Relaxed surfaces of CrZnMoAlRu4 (P4/mmm)

Miller indices refer to the conventional cell with roughly a = 4.2 Å, c = 6.0 Å. A slab's termination, or an adsorbate's site, needn't be the most stable one. Unless it was free, the lattice is the bulk crystal's, which may come from another functional.

A (100) slab (6 Al, 6 Cr, 6 Mo, 24 Ru and 6 Zn atoms), relaxed in PBEsol with the first 16 atoms held:
48
Lattice="5.9427 0 0 0 8.4829 0 0 0 25.1836" pbc="T T F"
Cr 0 0 11.531
Al 2.971 0 11.531
Ru 1.466 2.121 11.531
Ru 4.477 2.121 11.531
Cr 0 4.241 11.531
Al 2.971 4.241 11.531
Ru 1.466 6.362 11.531
Ru 4.477 6.362 11.531
Ru 1.466 0 13.652
Ru 4.477 0 13.652
Zn 0 2.121 13.652
Mo 2.971 2.121 13.652
Ru 1.466 4.241 13.652
Ru 4.477 4.241 13.652
Zn 0 6.362 13.652
Mo 2.971 6.362 13.652
Al 2.971 0 7.108
Al 2.971 4.241 7.108
Ru 1.469 2.121 7.358
Ru 4.474 2.121 7.358
Ru 1.469 6.362 7.358
Ru 4.474 6.362 7.358
Cr 0 0 7.462
Cr 0 4.241 7.462
Mo 2.971 2.121 9.296
Mo 2.971 6.362 9.296
Ru 1.483 0 9.419
Ru 4.46 0 9.419
Zn 0 2.121 9.432
Ru 1.483 4.241 9.419
Ru 4.46 4.241 9.419
Zn 0 6.362 9.432
Cr 0 0 15.74
Cr 0 4.241 15.74
Al 2.971 0 15.756
Ru 1.439 2.121 15.808
Ru 4.503 2.121 15.808
Al 2.971 4.241 15.756
Ru 1.439 6.362 15.808
Ru 4.503 6.362 15.808
Ru 1.381 0 17.745
Ru 4.562 0 17.745
Ru 1.381 4.241 17.745
Ru 4.562 4.241 17.745
Mo 2.971 2.121 17.784
Mo 2.971 6.362 17.784
Zn 0 2.121 18.304
Zn 0 6.362 18.304

A (001) slab (4 Al, 4 Cr, 4 Mo, 16 Ru and 4 Zn atoms), relaxed in PBEsol with the first 16 atoms held:
32
Lattice="5.9983 0 0 0 5.9983 0 0 0 24.9993" pbc="T T F"
Al 0 0 10.261
Mo 2.999 0 10.261
Mo 0 2.999 10.261
Al 2.999 2.999 10.261
Ru 1.5 1.5 11.767
Ru 4.499 1.5 11.767
Ru 1.5 4.499 11.767
Ru 4.499 4.499 11.767
Cr 0 0 13.233
Zn 2.999 0 13.233
Zn 0 2.999 13.233
Cr 2.999 2.999 13.233
Ru 1.5 1.5 14.699
Ru 4.499 1.5 14.699
Ru 1.5 4.499 14.699
Ru 4.499 4.499 14.699
Zn 2.999 0 7.174
Zn 0 2.999 7.174
Cr 0 0 7.421
Cr 2.999 2.999 7.421
Ru 1.5 1.5 8.707
Ru 4.499 1.5 8.707
Ru 1.5 4.499 8.707
Ru 4.499 4.499 8.707
Al 0 0 16.197
Al 2.999 2.999 16.197
Mo 2.999 0 16.306
Mo 0 2.999 16.306
Ru 1.5 1.5 17.577
Ru 4.499 1.5 17.577
Ru 1.5 4.499 17.577
Ru 4.499 4.499 17.577

A (112) slab (6 Al, 6 Cr, 6 Mo, 24 Ru and 6 Zn atoms), relaxed in PBEsol:
48
Lattice="5.9983 0 0 0 8.4437 0 0 0 25.1619" pbc="T T F"
Zn 0 6.415 6.973
Al 0 1.99 7.102
Mo 2.999 2.276 7.425
Ru 1.331 4.202 7.434
Ru 4.668 4.202 7.434
Ru 1.606 8.411 7.397
Ru 4.392 8.411 7.397
Cr 2.999 6.178 7.473
Mo 0 8.399 9.257
Ru 1.488 2.087 9.433
Ru 4.511 2.087 9.433
Zn 2.999 4.19 9.422
Ru 1.46 6.253 9.371
Ru 4.539 6.253 9.371
Cr 0 4.141 9.501
Al 2.999 8.398 9.466
Cr 2.999 2.038 11.532
Ru 1.511 4.147 11.537
Ru 4.487 4.147 11.537
Al 0 6.27 11.525
Mo 2.999 6.296 11.496
Ru 1.477 8.393 11.525
Ru 4.522 8.393 11.525
Zn 0 2.054 11.564
Ru 1.522 2.024 13.636
Ru 4.476 2.024 13.636
Al 2.999 4.147 13.636
Ru 1.488 6.269 13.624
Ru 4.51 6.269 13.624
Cr 0 8.379 13.629
Zn 2.999 8.363 13.597
Mo 0 4.121 13.665
Al 0 2.018 15.695
Zn 0 6.226 15.74
Cr 2.999 6.275 15.66
Ru 1.512 8.33 15.728
Ru 4.487 8.33 15.728
Ru 1.539 4.164 15.79
Ru 4.459 4.164 15.79
Mo 2.999 2.017 15.905
Cr 0 4.239 17.689
Ru 1.669 6.214 17.727
Ru 4.33 6.214 17.727
Mo 0 8.14 17.737
Ru 1.393 2.005 17.764
Ru 4.605 2.005 17.764
Al 2.999 8.427 18.059
Zn 2.999 4.002 18.188

A (101) slab (6 Al, 6 Cr, 6 Mo, 24 Ru and 6 Zn atoms), relaxed in PBEsol with the first 20 atoms held:
48
Lattice="8.4437 0 0 4.1825 7.335 0 0 0 24.9142" pbc="T T F"
Ru 6.358 1.241 10.742
Ru 2.164 1.257 10.72
Ru 4.228 4.909 10.742
Ru 8.477 4.925 10.72
Cr 4.261 2.475 11.594
Mo 8.483 2.475 11.594
Mo 6.352 6.143 11.594
Cr 10.574 6.143 11.594
Ru 4.295 0.042 12.446
Ru 2.164 3.71 12.446
Ru 0.045 0.026 12.468
Ru 6.358 3.694 12.468
Al 2.17 1.261 13.32
Zn 6.392 1.261 13.32
Zn 4.261 4.928 13.32
Al 8.483 4.928 13.32
Ru 4.295 2.495 14.172
Ru 8.489 2.479 14.195
Ru 6.358 6.146 14.195
Ru 10.608 6.162 14.172
Ru 10.31 3.537 7.462
Ru 8.179 7.204 7.462
Mo 6.391 1.26 8.323
Mo 4.261 4.928 8.323
Cr 2.29 1.33 8.359
Cr 8.603 4.998 8.359
Ru 4.266 2.478 8.904
Ru 8.449 2.455 8.924
Ru 6.318 6.123 8.924
Ru 10.579 6.146 8.904
Al 0.078 0.046 9.751
Al 6.392 3.713 9.751
Zn 4.276 0.031 9.913
Zn 2.145 3.699 9.913
Cr 0.004 0.002 14.985
Cr 6.317 3.67 14.985
Mo 4.372 0.087 15.194
Mo 2.241 3.755 15.194
Ru 2.167 1.259 15.811
Ru 8.481 4.927 15.811
Ru 6.428 1.282 15.955
Ru 4.297 4.949 15.955
Al 4.181 2.429 16.799
Al 10.494 6.096 16.799
Ru 0.088 0.051 17.039
Zn 8.808 2.664 16.99
Ru 6.401 3.718 17.039
Zn 6.678 6.332 16.99

A (111) slab (8 Al, 8 Cr, 8 Mo, 32 Ru and 8 Zn atoms), relaxed in PBEsol:
64
Lattice="5.9983 0 0 0 13.3132 0 0 0 25.29" pbc="T T F"
Zn 0 12.007 7.195
Cr 2.999 11.613 7.546
Ru 1.323 9.953 8.128
Ru 4.676 9.953 8.128
Ru 1.741 3.315 8.252
Ru 4.257 3.315 8.252
Al 2.999 1.138 8.413
Al 0 7.727 8.429
Mo 0 1.562 8.582
Mo 2.999 8.115 8.646
Ru 1.454 12.632 9.231
Ru 4.545 12.632 9.231
Ru 1.603 5.878 9.269
Ru 4.395 5.878 9.269
Zn 0 3.999 10.007
Zn 2.999 10.645 9.996
Cr 0 10.64 10.117
Cr 2.999 3.985 10.255
Ru 1.498 1.947 10.633
Ru 4.501 1.947 10.633
Ru 1.504 8.596 10.631
Ru 4.494 8.596 10.631
Mo 0 6.549 11.097
Mo 2.999 13.267 11.213
Al 2.999 6.57 11.261
Al 0 13.244 11.285
Ru 1.51 11.261 12.01
Ru 4.488 11.261 12.01
Ru 1.488 4.591 12.057
Ru 4.51 4.591 12.057
Zn 0 9.274 12.628
Cr 2.999 9.274 12.632
Cr 0 2.588 12.658
Zn 2.999 2.588 12.661
Ru 1.511 7.272 13.233
Ru 4.488 7.272 13.233
Ru 1.489 0.601 13.28
Ru 4.509 0.601 13.28
Al 0 5.292 14.028
Al 2.999 11.932 14.005
Mo 0 11.908 14.076
Mo 2.999 5.314 14.191
Ru 1.495 3.266 14.658
Ru 4.503 3.266 14.658
Ru 1.501 9.916 14.657
Ru 4.497 9.916 14.657
Cr 0 7.877 15.034
Cr 2.999 1.222 15.172
Zn 0 1.217 15.293
Zn 2.999 7.863 15.282
Ru 1.397 5.984 16.02
Ru 4.602 5.984 16.02
Ru 1.545 12.543 16.058
Ru 4.453 12.543 16.058
Mo 0 3.748 16.642
Mo 2.999 10.3 16.707
Al 2.999 4.135 16.861
Al 0 10.724 16.876
Ru 1.258 8.547 17.037
Ru 4.741 8.547 17.037
Ru 1.676 1.909 17.161
Ru 4.322 1.909 17.161
Cr 0 0.249 17.744
Zn 2.999 13.169 18.094

A (102) slab (10 Al, 10 Cr, 10 Mo, 40 Ru and 10 Zn atoms), relaxed in PBEsol with the first 32 atoms held:
80
Lattice="8.4829 0 0 0 10.3574 0 0 0 25.5632" pbc="T T F"
Ru 0 5.988 10.94
Ru 4.241 5.988 10.94
Ru 0 0.832 10.972
Ru 4.241 0.832 10.972
Cr 0 3.41 10.956
Cr 4.241 3.41 10.956
Al 0 8.588 10.956
Al 4.241 8.588 10.956
Zn 2.121 1.673 12.173
Zn 6.362 1.673 12.173
Ru 2.121 4.251 12.157
Ru 6.362 4.251 12.157
Mo 2.121 6.851 12.173
Mo 6.362 6.851 12.173
Ru 2.121 9.452 12.189
Ru 6.362 9.452 12.189
Ru 0 2.514 13.374
Ru 4.241 2.514 13.374
Al 0 5.115 13.39
Al 4.241 5.115 13.39
Ru 0 7.715 13.406
Ru 4.241 7.715 13.406
Cr 0 10.293 13.39
Cr 4.241 10.293 13.39
Ru 2.121 0.777 14.591
Ru 6.362 0.777 14.591
Mo 2.121 3.378 14.607
Mo 6.362 3.378 14.607
Ru 2.121 5.978 14.623
Ru 6.362 5.978 14.623
Zn 2.121 8.556 14.607
Zn 6.362 8.556 14.607
Zn 2.121 8.547 7.124
Zn 6.362 8.547 7.124
Ru 2.121 0.764 7.459
Ru 6.362 0.764 7.459
Mo 2.121 3.36 7.567
Mo 6.362 3.36 7.567
Ru 2.121 6.08 7.562
Ru 6.362 6.08 7.562
Al 0 1.675 8.435
Al 4.241 1.675 8.435
Cr 0 6.935 8.394
Cr 4.241 6.935 8.394
Ru 0 4.329 8.465
Ru 4.241 4.329 8.465
Ru 0 9.342 8.504
Ru 4.241 9.342 8.504
Ru 2.121 7.699 9.743
Ru 6.362 7.699 9.743
Mo 2.121 10.252 9.697
Mo 6.362 10.252 9.697
Ru 2.121 2.549 9.792
Ru 6.362 2.549 9.792
Zn 2.121 5.107 9.816
Zn 6.362 5.107 9.816
Al 0 1.658 15.742
Al 4.241 1.658 15.742
Ru 0 9.412 15.738
Ru 4.241 9.412 15.738
Ru 0 4.292 15.795
Ru 4.241 4.292 15.795
Cr 0 6.885 15.867
Cr 4.241 6.885 15.867
Ru 2.121 2.505 17.111
Ru 6.362 2.505 17.111
Ru 2.121 7.708 17.052
Ru 6.362 7.708 17.052
Mo 2.121 10.218 17.094
Mo 6.362 10.218 17.094
Zn 2.121 5.026 17.29
Zn 6.362 5.026 17.29
Ru 0 6.24 17.9
Ru 4.241 6.24 17.9
Ru 0 0.86 18.029
Ru 4.241 0.86 18.029
Cr 0 3.463 17.97
Cr 4.241 3.463 17.97
Al 0 8.718 18.295
Al 4.241 8.718 18.295

A (312) slab (10 Al, 10 Cr, 10 Mo, 40 Ru and 10 Zn atoms), relaxed in PBEsol:
80
Lattice="8.4437 0 0 0.0787 10.3571 0 0 0 25.5985" pbc="T T F"
Zn 2.19 8.782 7.097
Al 6.436 8.681 7.26
Ru 2.289 0.891 7.549
Ru 6.33 6.125 7.482
Ru 6.239 0.809 7.567
Cr 6.388 3.495 7.617
Mo 2.169 3.581 7.589
Ru 2.24 6.307 7.66
Zn 0.048 5.127 8.233
Ru 0.05 2.545 8.447
Cr 4.333 10.182 8.407
Mo 0.131 10.288 8.381
Ru 4.29 2.557 8.46
Al 4.317 5.125 8.473
Ru 0.134 7.758 8.493
Ru 4.277 7.83 8.454
Mo 6.414 6.955 9.69
Ru 2.216 9.402 9.749
Al 2.151 1.682 9.824
Zn 6.405 1.763 9.833
Ru 2.115 4.309 9.826
Ru 6.495 4.316 9.803
Cr 2.232 6.865 9.776
Ru 6.461 9.511 9.818
Ru 0.05 0.779 10.901
Ru 4.289 0.771 10.892
Mo 4.32 3.382 10.918
Ru 0.111 5.964 10.934
Al 0.121 8.544 10.938
Zn 4.342 8.545 10.927
Cr 0.071 3.377 10.954
Ru 4.298 5.972 10.97
Ru 2.194 2.574 12.211
Ru 6.416 2.554 12.215
Al 6.427 5.173 12.247
Ru 2.254 7.723 12.223
Ru 6.431 7.739 12.229
Mo 2.253 10.31 12.193
Cr 6.467 10.306 12.182
Zn 2.2 5.169 12.273
Zn 0.088 1.634 13.325
Al 4.305 1.629 13.352
Ru 0.094 4.228 13.388
Ru 4.315 4.248 13.383
Mo 0.114 6.85 13.406
Cr 4.343 6.853 13.417
Ru 0.113 9.436 13.376
Ru 4.38 9.42 13.37
Ru 6.434 0.83 14.629
Cr 2.216 3.426 14.644
Ru 2.177 0.838 14.664
Mo 6.411 3.42 14.681
Ru 2.238 6.024 14.698
Ru 6.443 6.031 14.707
Al 2.246 8.615 14.66
Zn 6.469 8.614 14.672
Ru 0.173 2.493 15.772
Ru 4.236 2.486 15.795
Zn 4.327 5.039 15.766
Al 0.138 5.12 15.774
Ru 4.35 7.648 15.781
Ru 0.151 7.757 15.85
Cr 0.135 10.294 15.823
Mo 4.396 10.205 15.909
Al 6.414 1.678 17.126
Ru 6.442 4.246 17.138
Ru 6.534 9.329 17.144
Ru 2.232 9.401 17.106
Ru 2.238 4.257 17.152
Mo 2.236 6.872 17.218
Cr 6.477 6.978 17.192
Zn 2.24 1.675 17.366
Ru 0.048 0.495 17.939
Mo 0.119 3.222 18.01
Cr 4.342 3.308 17.982
Ru 8.442 5.911 18.05
Ru 4.493 5.994 18.031
Ru 4.402 0.677 18.116
Al 4.375 8.478 18.338
Zn 0.177 8.378 18.501
